Relaxed structures from a DFT study of an O vacancy in amorphous Ga-Zn oxide (Ga:Zn = 1:5)

They can include metastable forms and reference structures, such as a clean host or a free molecule. Learned potentials proposed many of the starting structures, and made any amorphous part.

A periodic cell (Ga12O77Zn60, charge +2), relaxed in HSE06:
149
Lattice="12.2873 0 0 0 12.2873 0 0 0 12.2873" pbc="T T T"
Zn 11.459 5.71 0.026
O 7.194 8.609 0.084
Zn 8.305 0.672 0.191
O 1.037 6.212 0.334
O 9.831 7.01 0.302
Zn 2.335 12.047 0.335
O 4.947 10.931 0.425
Zn 11.455 0.574 0.505
Zn 3.748 9.577 0.646
O 3.658 1.155 0.919
O 8.84 2.37 0.991
O 4.089 5.933 1.042
O 12.252 8.849 1.002
Zn 8.777 5.524 1.077
Zn 9.143 10.302 1.335
Zn 2.322 5.141 1.382
O 7.633 11.579 1.427
O 1.544 3.381 1.509
Zn 1.431 7.66 1.468
O 10.634 11.461 1.532
O 10.65 4.744 1.618
Zn 5.518 4.707 1.669
Zn 10.687 7.912 1.785
Zn 7.217 7.918 1.906
O 3 8.516 1.949
Zn 4.783 12.131 1.871
O 7.151 5.88 1.972
O 1.666 11.296 2.028
Zn 12.178 10.428 2.114
Zn 11.904 3.322 2.244
Zn 2.972 2.329 2.336
O 11.832 1.425 2.358
O 9.002 8.749 2.506
Zn 4.194 7.075 2.686
O 5.641 8.349 2.835
Zn 8.774 2.619 2.97
O 4.454 3.496 2.955
O 2.233 6.095 3.19
Zn 2.468 9.937 3.199
Zn 10.511 0.116 3.307
Zn 0.962 0.345 3.284
O 5.798 0.798 3.294
Ga 7.367 12.037 3.259
O 11.136 7.129 3.546
O 4.143 10.914 3.469
O 8.788 0.781 3.692
O 7.203 3.522 3.687
Zn 10.237 5.395 3.718
Zn 6.991 5.478 3.944
O 11.94 11.213 3.923
O 2.536 1.295 3.958
Ga 5.718 2.546 3.971
O 10.389 3.473 3.957
Zn 3.443 4.833 4.147
Ga 5.353 9.627 4.05
Zn 0.759 6.999 4.169
O 5.08 5.923 4.322
Zn 9.422 8.126 4.282
O 6.965 10.529 4.265
O 1.467 8.878 4.49
Zn 3.993 0.162 4.684
O 8.632 6.301 4.663
Zn 1.589 2.091 5.457
Zn 0.532 10.357 5.458
Ga 10.574 2.71 5.615
O 4.584 8.83 5.557
O 5.089 2.094 5.687
O 2.703 3.892 5.652
O 0.455 6.148 5.854
Zn 4.921 6.887 5.985
O 1.037 0.147 6.056
Zn 2.578 8.428 6.053
O 9.025 8.848 6.107
Zn 7.604 10.323 6.076
O 10.285 0.887 6.159
O 12.274 2.88 6.186
O 8.954 3.025 6.549
Zn 8.216 6.79 6.538
O 4.246 11.654 6.459
O 7.43 12.243 6.53
Ga 3.894 3.015 6.776
Zn 1.82 5.247 6.845
Zn 11.291 6.481 6.839
O 11.471 10.608 6.902
Ga 11.737 0.134 6.978
Zn 5.673 0.592 6.98
Ga 8.638 1.193 7.01
O 3.132 6.798 6.995
O 1.818 9.841 7.14
O 6.424 6.645 7.208
Zn 4.749 9.914 7.221
Zn 2.443 11.787 7.277
Ga 10.153 9.492 7.432
O 2.666 1.842 7.552
O 9.663 5.859 7.586
O 6.668 9.545 7.658
Zn 0.754 2.525 7.971
O 11.245 8.113 8.006
O 4.377 4.097 8.124
Ga 9.114 4.098 8.064
Zn 5.941 5.081 8.379
Zn 0.522 9.296 8.482
O 1.236 4.306 8.573
O 11.993 0.94 8.654
O 5.407 1.019 8.838
Zn 6.103 7.901 8.79
O 9.445 10.448 8.833
O 8.452 1.232 8.852
Zn 3.199 7.349 8.876
O 4.343 8.957 8.917
O 10.496 3.364 8.989
O 7.584 4.305 8.96
Zn 7.543 10.431 9.013
Zn 3.531 1.236 9.31
Zn 10.334 6.971 9.334
O 2.54 11.824 9.259
Zn 2.99 4.162 9.514
Zn 10.26 1.578 9.633
Ga 6.904 0.829 9.846
Zn 11.94 4.333 9.768
O 8.597 7.478 9.911
O 1.596 8.397 9.877
Zn 3.068 10.037 9.906
O 5.916 6.382 10.037
Zn 0.775 12.206 10.005
O 12.015 10.511 10.13
Zn 7.761 5.72 10.302
O 3.083 5.957 10.264
O 11.702 6.161 10.364
Ga 10.225 10.924 10.465
O 7.238 11.405 10.541
O 3.014 2.583 10.705
Zn 1.309 6.635 10.715
O 10.051 0.386 11.195
Zn 4.691 5.802 11.447
O 6.685 1.564 11.51
Zn 0.646 9.438 11.497
O 11.892 3.506 11.569
O 8.668 4.614 11.637
Ga 8.781 8.189 11.582
O 9.638 9.789 11.747
O 2.398 10.284 11.712
O 0.818 0.715 11.786
Zn 4.611 2.28 11.914
Zn 1.349 2.614 11.921
Zn 7.317 3.319 11.907
O 5.512 3.983 12.132
Zn 6.66 10.463 12.155
Zn 10.14 3.358 12.282

A periodic cell (Ga12O77Zn60), relaxed in r2SCAN:
149
Lattice="12.2873 0 0 0 12.2873 0 0 0 12.2873" pbc="T T T"
Zn 8.295 0.574 0.14
Zn 11.427 5.828 0.068
Zn 6.333 10.484 0.095
O 7.182 8.688 0.193
Zn 11.446 0.652 0.441
O 1.03 6.256 0.431
O 9.812 7.05 0.352
Zn 2.26 12.028 0.41
Zn 4.038 9.836 0.645
O 3.723 1.017 0.884
O 8.787 2.306 0.916
Zn 8.793 5.513 1.111
O 4.181 5.975 1.053
O 0.009 8.878 1.076
O 1.754 3.367 1.191
Zn 9.12 10.273 1.326
Zn 2.417 5.16 1.361
O 7.576 11.516 1.409
O 10.567 11.522 1.444
O 10.656 4.662 1.465
Zn 1.541 7.723 1.556
Zn 5.59 4.699 1.738
Zn 10.722 7.935 1.845
Zn 4.785 11.958 1.836
O 3.099 8.713 1.854
O 7.188 5.949 1.998
Zn 7.247 7.962 2.02
Zn 12.225 3.379 2.093
Zn 12.103 10.501 2.111
O 1.577 11.403 2.126
O 11.808 1.506 2.249
Zn 2.966 2.249 2.232
Zn 4.24 7.213 2.625
O 9.047 8.775 2.581
Zn 8.618 2.621 2.876
O 4.33 3.508 2.92
O 5.657 8.456 2.916
O 5.835 0.839 3.05
O 2.431 6.287 3.119
Zn 10.421 0.247 3.163
Zn 2.436 9.99 3.196
Ga 7.324 12.032 3.25
Zn 0.82 0.422 3.436
O 7.005 3.557 3.466
O 11.131 7.012 3.546
O 0.355 4.474 3.646
Zn 10.688 5.105 3.552
O 4.067 11.064 3.558
O 8.713 0.811 3.675
Ga 5.597 2.486 3.862
O 11.743 11.293 3.892
O 2.298 1.559 3.957
O 9.999 3.393 4.007
Zn 7.048 5.48 3.986
Zn 3.533 4.928 4.115
Zn 0.737 6.467 4.098
Ga 5.267 9.728 4.14
Zn 9.433 7.974 4.317
O 6.914 10.576 4.316
O 5.156 5.943 4.365
O 1.444 8.968 4.491
Zn 3.539 0.27 4.829
Zn 1.176 3.114 4.751
O 8.529 6.341 4.808
Zn 0.389 10.325 5.332
O 4.917 1.987 5.559
Ga 10.381 2.611 5.585
O 2.681 4.081 5.649
O 4.524 8.847 5.593
O 0.618 6.49 6.041
Zn 4.937 6.943 5.99
O 1.052 12.18 5.971
O 12.124 2.766 6.102
Zn 2.361 8.312 6.069
Zn 7.579 10.292 6.121
O 10.203 0.792 6.21
O 9.009 8.839 6.164
O 4.144 11.608 6.457
O 7.368 12.214 6.536
O 8.808 2.933 6.606
Zn 8.173 6.837 6.621
Ga 3.762 2.961 6.677
Zn 11.29 6.481 6.849
Ga 11.755 0.089 6.899
Zn 5.592 0.516 6.911
O 11.5 10.528 6.927
Zn 1.889 5.36 6.992
Ga 8.582 1.111 7.113
O 3.209 6.825 7.086
O 6.386 6.668 7.285
Zn 4.625 9.854 7.285
Zn 2.351 11.641 7.313
O 1.989 9.658 7.432
Ga 10.138 9.47 7.488
O 2.661 1.781 7.56
O 9.679 5.846 7.609
O 6.624 9.564 7.713
Zn 0.813 2.448 7.756
O 4.357 4.028 8.032
Ga 9.07 4.084 8.044
O 11.211 8.087 8.121
Zn 5.884 5.059 8.352
O 1.23 4.234 8.521
O 12.008 0.902 8.586
Zn 0.515 9.211 8.575
O 5.41 0.934 8.793
O 8.439 1.128 8.95
O 10.464 3.335 8.928
O 7.542 4.31 8.948
Zn 6.104 7.895 8.853
O 9.4 10.431 8.885
Zn 3.212 7.359 8.968
O 4.386 8.933 9.045
Zn 7.489 10.355 9.15
Zn 3.549 1.192 9.257
O 2.544 11.797 9.277
Zn 10.307 6.895 9.4
Zn 3.01 4.101 9.462
Zn 10.303 1.575 9.643
Zn 11.945 4.237 9.732
Ga 6.852 0.734 9.872
Zn 3.059 10.021 9.923
Zn 0.764 12.186 9.95
O 8.557 7.447 9.957
O 1.601 8.343 10.032
O 5.887 6.333 10.06
O 12.059 10.461 10.174
Zn 7.719 5.669 10.343
O 3.072 5.871 10.281
O 11.703 6.056 10.407
Ga 10.267 10.883 10.485
O 3.093 2.532 10.653
O 7.073 11.313 10.684
Zn 1.32 6.562 10.796
O 10.048 0.351 11.166
O 11.851 3.196 11.403
O 6.622 1.528 11.509
Zn 4.707 5.756 11.479
Ga 8.719 8.201 11.621
Zn 0.745 9.428 11.585
O 0.833 0.641 11.742
Zn 1.396 2.539 11.729
O 8.658 4.598 11.655
O 9.671 9.749 11.761
O 2.523 10.309 11.777
Zn 4.643 2.233 11.911
Zn 7.332 3.263 11.969
O 5.525 3.946 12.197
Zn 10.166 3.312 12.276

A periodic cell (Ga12O77Zn60), relaxed in HSE06:
149
Lattice="12.2873 0 0 0 12.2873 0 0 0 12.2873" pbc="T T T"
Zn 8.284 0.589 0.148
Zn 11.431 5.833 0.063
Zn 6.353 10.482 0.073
O 7.179 8.675 0.182
Zn 11.45 0.648 0.416
O 1.029 6.261 0.431
O 9.819 7.056 0.355
Zn 2.276 12.024 0.387
Zn 4.039 9.806 0.653
O 3.728 1.018 0.882
O 8.772 2.315 0.927
Zn 8.787 5.527 1.097
O 4.18 5.983 1.054
O 0.012 8.871 1.093
O 1.776 3.368 1.18
Zn 9.123 10.276 1.325
Zn 2.416 5.168 1.351
O 7.581 11.518 1.408
O 10.579 11.513 1.427
O 10.654 4.666 1.46
Zn 1.529 7.709 1.595
Zn 5.58 4.711 1.737
Zn 4.786 11.97 1.847
Zn 10.721 7.929 1.857
O 3.09 8.704 1.868
O 7.188 5.948 2.003
Zn 7.238 7.966 2.014
Zn 12.243 3.382 2.053
Zn 12.114 10.51 2.103
O 1.589 11.397 2.103
O 11.803 1.514 2.214
Zn 2.98 2.255 2.23
Zn 4.238 7.215 2.633
O 9.05 8.777 2.579
Zn 8.604 2.613 2.899
O 4.337 3.51 2.928
O 5.653 8.473 2.912
Zn 10.426 0.255 3.13
O 5.848 0.847 3.051
O 2.402 6.282 3.113
Zn 2.448 9.999 3.193
Ga 7.325 12.029 3.247
Zn 0.824 0.438 3.367
O 7.003 3.556 3.5
Zn 10.699 5.074 3.529
O 11.12 6.99 3.549
O 0.354 4.438 3.634
O 4.071 11.076 3.57
O 8.719 0.793 3.666
O 2.292 1.553 3.947
Ga 5.596 2.485 3.869
O 11.758 11.325 3.876
O 9.994 3.382 4.023
Zn 7.031 5.484 3.988
Zn 3.525 4.931 4.108
Zn 0.717 6.41 4.113
Ga 5.267 9.737 4.138
O 5.132 5.968 4.348
Zn 9.421 7.963 4.312
O 6.91 10.582 4.316
O 1.457 9.009 4.511
Zn 3.518 0.267 4.849
Zn 1.175 3.098 4.76
O 8.492 6.362 4.82
Zn 0.378 10.358 5.315
O 4.914 1.994 5.561
Ga 10.383 2.603 5.592
O 2.681 4.08 5.642
O 4.532 8.858 5.593
O 0.599 6.455 6.041
Zn 4.928 6.949 5.992
O 1.061 12.178 6
O 12.121 2.748 6.104
Zn 2.376 8.348 6.077
Zn 7.585 10.294 6.116
O 10.204 0.791 6.222
O 9.021 8.849 6.167
O 4.144 11.61 6.474
O 7.368 12.216 6.544
O 8.818 2.928 6.617
Zn 8.167 6.845 6.633
Ga 3.762 2.97 6.673
Ga 11.758 0.091 6.903
Zn 5.59 0.527 6.909
Zn 11.28 6.49 6.856
O 11.499 10.533 6.919
Zn 1.891 5.359 6.989
Ga 8.581 1.109 7.111
O 3.196 6.835 7.084
O 6.375 6.667 7.284
Zn 4.654 9.856 7.288
Zn 2.352 11.613 7.329
Ga 10.149 9.476 7.485
O 2 9.642 7.485
O 2.668 1.798 7.558
O 9.673 5.842 7.615
O 6.637 9.56 7.716
Zn 0.819 2.447 7.753
O 4.355 4.041 8.016
Ga 9.072 4.082 8.049
O 11.207 8.089 8.121
Zn 5.888 5.057 8.355
O 1.223 4.231 8.527
O 12.008 0.898 8.587
Zn 0.508 9.195 8.6
O 5.417 0.957 8.788
O 8.436 1.117 8.942
O 10.452 3.334 8.946
O 7.544 4.307 8.942
Zn 6.093 7.886 8.852
O 9.423 10.431 8.887
Zn 3.203 7.37 8.966
O 4.394 8.93 9.05
Zn 7.518 10.37 9.132
Zn 3.552 1.195 9.243
O 2.546 11.805 9.285
Zn 3.009 4.101 9.448
Zn 10.311 6.892 9.4
Zn 10.299 1.558 9.622
Zn 11.939 4.223 9.747
Ga 6.85 0.74 9.866
Zn 3.057 10.022 9.91
Zn 0.762 12.177 9.947
O 8.57 7.438 9.972
O 1.597 8.332 10.049
O 5.888 6.328 10.062
O 12.059 10.456 10.194
Zn 7.718 5.667 10.332
O 3.074 5.868 10.275
O 11.705 6.047 10.404
Ga 10.271 10.88 10.494
O 3.1 2.534 10.644
O 7.05 11.317 10.657
Zn 1.325 6.551 10.8
O 10.047 0.347 11.161
O 11.849 3.192 11.428
O 6.628 1.53 11.5
Zn 4.702 5.755 11.477
Ga 8.722 8.197 11.628
Zn 0.763 9.424 11.6
O 0.843 0.639 11.733
Zn 1.404 2.532 11.727
O 8.644 4.601 11.658
O 9.65 9.753 11.756
O 2.541 10.299 11.771
Zn 4.644 2.235 11.903
Zn 7.323 3.263 11.987
O 5.521 3.945 12.208
Zn 10.147 3.328 12.28

A periodic cell (Ga12O77Zn60), relaxed in r2SCAN:
149
Lattice="12.2873 0 0 0 12.2873 0 0 0 12.2873" pbc="T T T"
Zn 10.182 3.364 0.011
Zn 8.325 0.607 0.134
Zn 11.468 5.939 0.138
O 7.169 8.631 0.125
Zn 2.367 11.974 0.321
Zn 11.459 0.687 0.37
O 9.823 7.086 0.371
O 1.074 6.388 0.498
O 4.814 10.735 0.692
O 3.648 1.101 0.905
O 8.796 2.334 0.925
Zn 3.557 9.384 0.926
Zn 8.782 5.567 1.119
O 4.215 5.995 1.091
O 12.258 8.876 1.078
O 1.728 3.448 1.18
Zn 9.153 10.285 1.319
Zn 2.416 5.233 1.384
O 7.62 11.528 1.37
O 10.579 11.558 1.41
O 10.678 4.713 1.472
Zn 1.704 7.916 1.537
Zn 5.615 4.664 1.776
Zn 10.707 7.968 1.887
O 7.179 6.009 2.02
Zn 7.151 8.023 1.987
Zn 12.108 10.534 2.048
Zn 4.602 12.072 2.03
Zn 12.221 3.438 2.107
O 1.607 11.376 2.056
O 11.786 1.558 2.177
Zn 2.932 2.328 2.245
O 8.985 8.793 2.578
Zn 4.285 7.104 2.75
O 5.47 8.567 2.779
Zn 8.607 2.62 2.884
O 4.317 3.519 2.978
Zn 10.417 0.272 3.129
O 5.827 0.849 3.1
Zn 2.381 9.859 3.08
Zn 0.825 0.477 3.231
O 2.478 6.323 3.171
Ga 7.308 12.021 3.187
O 6.974 3.575 3.406
Zn 10.682 5.126 3.584
O 11.112 7.038 3.578
O 8.698 0.795 3.662
O 0.358 4.523 3.676
O 3.875 11.033 3.656
O 11.795 11.359 3.846
Ga 5.588 2.486 3.917
O 2.239 1.585 3.95
O 10.016 3.387 3.999
Zn 7.072 5.48 3.985
Zn 0.743 6.546 4.092
Ga 5.174 9.767 4.138
Zn 3.532 4.916 4.177
O 5.165 5.985 4.349
Zn 9.4 7.984 4.31
O 6.845 10.574 4.271
O 1.423 8.908 4.459
Zn 1.176 3.141 4.759
O 8.541 6.329 4.822
Zn 3.125 0.124 4.981
Zn 0.397 10.318 5.258
Ga 10.4 2.579 5.568
O 4.507 8.82 5.583
O 5.048 2.11 5.661
O 2.686 4.07 5.692
Zn 4.956 6.936 6.027
O 1.2 12.098 5.974
O 12.155 2.641 6.088
O 0.652 6.504 6.05
Zn 2.355 8.275 6.057
O 9.017 8.856 6.133
Zn 7.556 10.264 6.058
O 10.23 0.755 6.176
O 4.136 11.6 6.494
O 8.834 2.905 6.586
Zn 8.195 6.828 6.641
O 7.383 12.152 6.61
Ga 3.798 2.973 6.728
Ga 11.838 0.118 6.831
Zn 11.307 6.489 6.826
Zn 5.589 0.536 6.857
O 11.541 10.549 6.854
Zn 1.904 5.36 7.024
Ga 8.616 1.074 7.102
O 3.232 6.814 7.1
O 6.408 6.638 7.296
Zn 4.615 9.832 7.288
Ga 10.171 9.505 7.432
O 2.012 9.596 7.436
Zn 2.38 11.543 7.443
O 2.684 1.781 7.579
O 9.71 5.836 7.594
O 6.604 9.503 7.65
Zn 0.842 2.466 7.785
Ga 9.104 4.063 8.022
O 4.351 4.07 8.075
O 11.207 8.1 8.086
Zn 5.915 5.035 8.386
O 12.065 0.879 8.547
O 1.241 4.245 8.551
Zn 0.521 9.182 8.559
O 5.436 0.972 8.76
O 9.407 10.469 8.807
O 8.482 1.184 8.933
O 10.536 3.339 8.864
O 7.591 4.303 8.949
Zn 6.107 7.879 8.863
Zn 3.198 7.362 8.977
Zn 7.483 10.421 8.99
O 4.398 8.925 9.073
Zn 3.582 1.184 9.269
Zn 10.364 6.884 9.388
O 2.592 11.766 9.364
Zn 3.021 4.111 9.511
Zn 10.361 1.602 9.634
Ga 6.885 0.785 9.832
Zn 11.96 4.232 9.781
O 8.614 7.431 9.94
Zn 0.769 12.157 9.946
O 1.573 8.3 10.001
Zn 3.099 9.972 10.028
O 5.924 6.321 10.078
O 12.018 10.45 10.12
Zn 7.765 5.672 10.334
O 3.103 5.88 10.327
Ga 10.227 10.902 10.432
O 11.725 6.046 10.461
O 7.139 11.339 10.561
O 3.11 2.526 10.664
Zn 1.353 6.558 10.844
O 10.057 0.363 11.135
O 11.822 3.071 11.372
O 6.647 1.537 11.491
Zn 4.748 5.758 11.509
Zn 0.62 9.388 11.542
Ga 8.74 8.198 11.598
O 0.877 0.611 11.729
O 8.664 4.621 11.684
O 9.645 9.776 11.729
Zn 1.418 2.51 11.756
O 2.391 10.192 11.797
Zn 4.657 2.223 11.934
Zn 7.344 3.272 11.988
O 5.535 3.944 12.232
Zn 6.502 10.465 12.21

A periodic cell (Ga12O77Zn60), relaxed in HSE06:
149
Lattice="12.2873 0 0 0 12.2873 0 0 0 12.2873" pbc="T T T"
Zn 10.165 3.373 0.01
Zn 8.308 0.617 0.138
Zn 11.467 5.93 0.124
O 7.178 8.633 0.13
Zn 2.369 11.974 0.32
Zn 11.462 0.684 0.358
O 9.831 7.087 0.376
O 1.069 6.383 0.492
O 4.824 10.739 0.698
O 3.655 1.101 0.906
O 8.787 2.337 0.928
Zn 3.568 9.388 0.913
Zn 8.778 5.576 1.108
O 4.21 6.006 1.092
O 12.261 8.872 1.091
O 1.756 3.445 1.175
Zn 9.153 10.288 1.317
Zn 2.413 5.24 1.383
O 7.626 11.531 1.373
O 10.592 11.547 1.397
O 10.678 4.711 1.467
Zn 1.696 7.9 1.551
Zn 5.604 4.678 1.774
Zn 10.71 7.959 1.9
O 7.179 6.005 2.024
Zn 7.148 8.023 1.989
Zn 12.12 10.538 2.046
Zn 4.609 12.075 2.031
Zn 12.242 3.43 2.066
O 1.617 11.373 2.055
O 11.787 1.557 2.161
Zn 2.949 2.328 2.249
O 8.995 8.794 2.576
Zn 4.279 7.107 2.756
O 5.471 8.567 2.79
Zn 8.605 2.612 2.898
O 4.328 3.52 2.983
Zn 10.422 0.269 3.104
O 5.836 0.851 3.105
Zn 2.393 9.873 3.1
Zn 0.825 0.479 3.211
O 2.463 6.323 3.169
Ga 7.31 12.02 3.189
O 6.979 3.572 3.424
Zn 10.71 5.096 3.552
O 11.105 7.016 3.584
O 8.706 0.782 3.652
O 0.37 4.491 3.653
O 3.889 11.04 3.665
O 11.799 11.368 3.839
O 2.237 1.577 3.943
Ga 5.595 2.487 3.918
O 10.011 3.384 4.015
Zn 7.06 5.477 3.988
Zn 0.733 6.507 4.105
Ga 5.18 9.769 4.138
Zn 3.53 4.916 4.17
Zn 9.39 7.976 4.309
O 6.846 10.576 4.267
O 5.15 5.989 4.352
O 1.429 8.932 4.475
Zn 1.177 3.127 4.764
O 8.498 6.357 4.837
Zn 3.122 0.123 4.988
Zn 0.381 10.331 5.253
Ga 10.401 2.579 5.576
O 4.515 8.83 5.586
O 5.053 2.123 5.659
O 2.686 4.069 5.685
O 0.631 6.467 6.047
Zn 4.947 6.94 6.031
O 1.194 12.102 5.982
O 12.152 2.638 6.09
Zn 2.369 8.302 6.064
O 9.028 8.87 6.136
Zn 7.564 10.271 6.054
O 10.23 0.763 6.183
O 4.135 11.602 6.505
O 8.842 2.907 6.597
O 7.379 12.163 6.594
Ga 3.803 2.984 6.72
Zn 8.184 6.831 6.654
Ga 11.834 0.119 6.831
Zn 11.293 6.498 6.83
O 11.533 10.558 6.849
Zn 5.585 0.546 6.854
Zn 1.902 5.357 7.018
Ga 8.609 1.078 7.09
O 3.217 6.821 7.099
O 6.394 6.645 7.304
Zn 4.648 9.84 7.288
Ga 10.175 9.511 7.431
Zn 2.375 11.522 7.438
O 1.999 9.588 7.464
O 2.692 1.794 7.566
O 9.701 5.831 7.602
O 6.619 9.511 7.659
Zn 0.851 2.463 7.776
Ga 9.101 4.062 8.031
O 4.351 4.077 8.063
O 11.2 8.102 8.084
Zn 5.915 5.038 8.39
O 12.064 0.876 8.543
O 1.234 4.238 8.554
Zn 0.511 9.17 8.583
O 5.438 0.982 8.755
O 9.428 10.464 8.817
O 8.472 1.163 8.918
O 10.515 3.335 8.894
O 7.588 4.302 8.947
Zn 6.092 7.877 8.866
Zn 3.187 7.372 8.976
Zn 7.513 10.432 8.987
O 4.397 8.927 9.071
Zn 3.58 1.186 9.248
Zn 10.363 6.884 9.386
O 2.587 11.775 9.355
Zn 3.019 4.109 9.494
Zn 10.344 1.573 9.6
Ga 6.877 0.785 9.827
Zn 11.953 4.217 9.79
Zn 0.768 12.155 9.946
O 8.624 7.424 9.962
O 1.57 8.291 10.015
Zn 3.096 9.984 10.012
O 5.923 6.322 10.085
O 12.022 10.447 10.137
Zn 7.76 5.671 10.327
O 3.101 5.875 10.319
Ga 10.236 10.897 10.443
O 11.724 6.039 10.45
O 7.111 11.342 10.549
O 3.117 2.525 10.652
Zn 1.354 6.546 10.842
O 10.058 0.359 11.126
O 11.835 3.1 11.412
O 6.649 1.541 11.479
Zn 4.739 5.756 11.507
Ga 8.747 8.195 11.61
Zn 0.639 9.388 11.555
O 0.882 0.613 11.725
O 8.65 4.623 11.687
O 9.635 9.776 11.726
Zn 1.431 2.506 11.756
O 2.405 10.195 11.788
Zn 4.655 2.226 11.927
Zn 7.335 3.271 11.999
O 5.531 3.944 12.242
Zn 6.506 10.465 12.208
